Relaxed point defects in K3InSb2 (Ibam)

Each is one defect in a periodic cell, named by the atoms that it adds and removes. Nearby atoms may have rearranged, and its site needn't be the most stable one. Unless it was free, the lattice is the bulk crystal's, which may come from another functional.

One interstitial H atom (HIn8K24Sb16, charge +1), relaxed in HSE06:
49
Lattice="8.2427 0 -7.3781 8.2427 0 7.3781 0 -15.3453 0" pbc="T T T"
In 8.189 -7.78 -5.474
K 8.244 -0.019 -5.533
Sb 5.742 -13.803 -3.707
K 10.708 -12.669 -3.7
Sb 9.867 -9.252 -3.704
Sb 6.708 -6.103 -3.721
K 5.817 -2.694 -3.693
Sb 10.754 -1.541 -3.69
K 6.59 -10.467 -3.587
K 9.987 -4.927 -3.599
In 4.15 -15.343 -1.857
K 8.255 -15.321 -1.846
In 8.283 -7.669 -1.842
K 12.344 -7.73 -1.843
K 4.225 -7.547 -1.848
In 12.361 0.001 -1.833
Sb 2.518 -13.837 -0.002
Sb 10.753 -13.788 0.012
K 14.037 -12.674 0.009
K 5.783 -12.63 0.016
K 1.582 -10.54 -0.029
K 9.911 -10.423 -0.014
Sb 6.648 -9.175 0.023
Sb 14.833 -9.238 0.018
Sb 1.612 -6.162 -0.007
Sb 9.899 -6.154 0.021
K 14.591 -4.971 0.018
K 6.669 -4.876 0.026
K 10.683 -2.694 -0.002
K 2.504 -2.604 -0.046
Sb 13.98 -1.558 -0.004
Sb 5.767 -1.539 -0.009
H 0.803 -4.727 0.5
In 4.145 -0.011 1.845
K 8.261 -0.001 1.847
In 12.362 -0.008 1.838
K 4.15 -7.698 1.886
In 8.256 -7.652 1.881
K 12.363 -7.698 1.9
K 6.622 -10.486 3.636
K 9.891 -4.924 3.622
Sb 5.748 -13.817 3.692
K 10.723 -12.6 3.69
Sb 6.584 -6.074 3.691
K 5.807 -2.655 3.711
Sb 10.764 -1.562 3.697
Sb 9.861 -9.124 3.825
In 8.061 -7.677 5.502
K 8.247 -0.005 5.529

One interstitial H atom (HIn8K24Sb16, charge -1), relaxed in HSE06:
49
Lattice="8.2427 0 -7.3781 8.2427 0 7.3781 0 -15.3453 0" pbc="T T T"
In 8.246 -7.606 -5.551
K 8.231 -15.327 -5.503
K 10.74 -12.579 -3.768
Sb 5.711 -13.717 -3.667
K 6.499 -10.323 -3.742
Sb 9.805 -9.207 -3.717
Sb 6.646 -6.064 -3.67
K 9.94 -4.942 -3.695
K 5.777 -2.672 -3.678
Sb 10.718 -1.59 -3.645
In 12.342 -15.318 -1.866
In 8.242 -7.652 -1.852
K 12.337 -7.634 -1.906
In 4.146 -15.318 -1.829
K 8.245 -15.271 -1.847
K 4.152 -7.628 -1.794
K 14.181 -12.555 -0.208
K 1.339 -10.646 -0.222
Sb 10.786 -13.714 -0.022
K 9.983 -10.317 0.042
Sb 6.675 -9.205 0.012
Sb 14.784 -9.033 0.004
Sb 1.638 -6.051 0.007
Sb 9.843 -6.066 -0.036
K 6.55 -4.943 -0.01
K 14.839 -4.884 -0.022
K 10.712 -2.679 -0.018
K 2.399 -2.627 -0.047
Sb 5.764 -1.587 -0.043
Sb 13.996 -1.467 0
Sb 2.553 -13.874 0.094
K 5.752 -12.578 0.078
K 8.261 -15.322 1.815
In 12.367 -15.251 1.845
K 4.122 -7.794 1.834
In 8.237 -7.605 1.842
K 12.365 -7.443 1.832
In 4.118 -0.09 1.845
Sb 5.694 -13.877 3.589
Sb 9.943 -9.027 3.67
Sb 6.608 -6.051 3.668
K 9.894 -4.886 3.699
K 5.847 -2.623 3.728
Sb 10.733 -1.468 3.684
K 10.564 -12.547 3.898
K 6.916 -10.658 3.911
K 8.246 -14.988 5.527
H 8.26 -12.276 5.535
In 8.242 -7.584 5.527

One interstitial H atom (HIn8K24Sb16, atomic moments summing to 0.5 μB), relaxed in HSE06:
49
Lattice="8.2427 0 -7.3781 8.2427 0 7.3781 0 -15.3453 0" pbc="T T T"
In 8.167 -7.674 -5.548
K 8.257 -0.046 -5.542
Sb 5.764 -13.818 -3.709
K 10.703 -12.635 -3.7
K 6.535 -10.409 -3.692
Sb 9.822 -9.226 -3.723
Sb 6.616 -6.104 -3.675
K 5.798 -2.703 -3.688
Sb 10.762 -1.538 -3.679
K 9.934 -4.944 -3.575
In 4.141 -15.338 -1.862
In 8.228 -7.684 -1.86
K 12.338 -7.702 -1.859
K 8.264 -15.334 -1.846
In 12.364 -15.334 -1.848
K 4.102 -7.634 -1.838
K 2.5 -2.654 -0.056
Sb 2.512 -13.822 -0.004
Sb 10.755 -13.795 0.009
K 14.038 -12.651 0.002
K 5.789 -12.634 -0.013
K 1.564 -10.45 -0.022
K 9.918 -10.386 -0.02
Sb 14.784 -9.267 0.027
Sb 6.612 -9.22 -0.006
Sb 9.847 -6.126 -0.018
Sb 1.601 -6.021 0
K 14.801 -4.961 0
K 6.584 -4.933 0.007
K 10.704 -2.72 0.009
Sb 5.763 -1.529 -0.009
Sb 13.985 -1.549 -0.016
H 1.367 -4.716 1.209
K 8.255 -15.341 1.843
K 4.103 -7.692 1.841
In 8.237 -7.668 1.838
K 12.346 -7.636 1.846
In 4.137 -0.01 1.847
In 12.369 -0.014 1.838
K 10.738 -12.616 3.648
K 6.569 -10.442 3.606
Sb 9.876 -9.237 3.639
Sb 5.747 -13.804 3.68
Sb 6.578 -6.128 3.654
K 9.857 -4.961 3.719
K 5.785 -2.716 3.695
Sb 10.752 -1.554 3.689
K 8.247 -15.34 5.521
In 8.127 -7.769 5.481
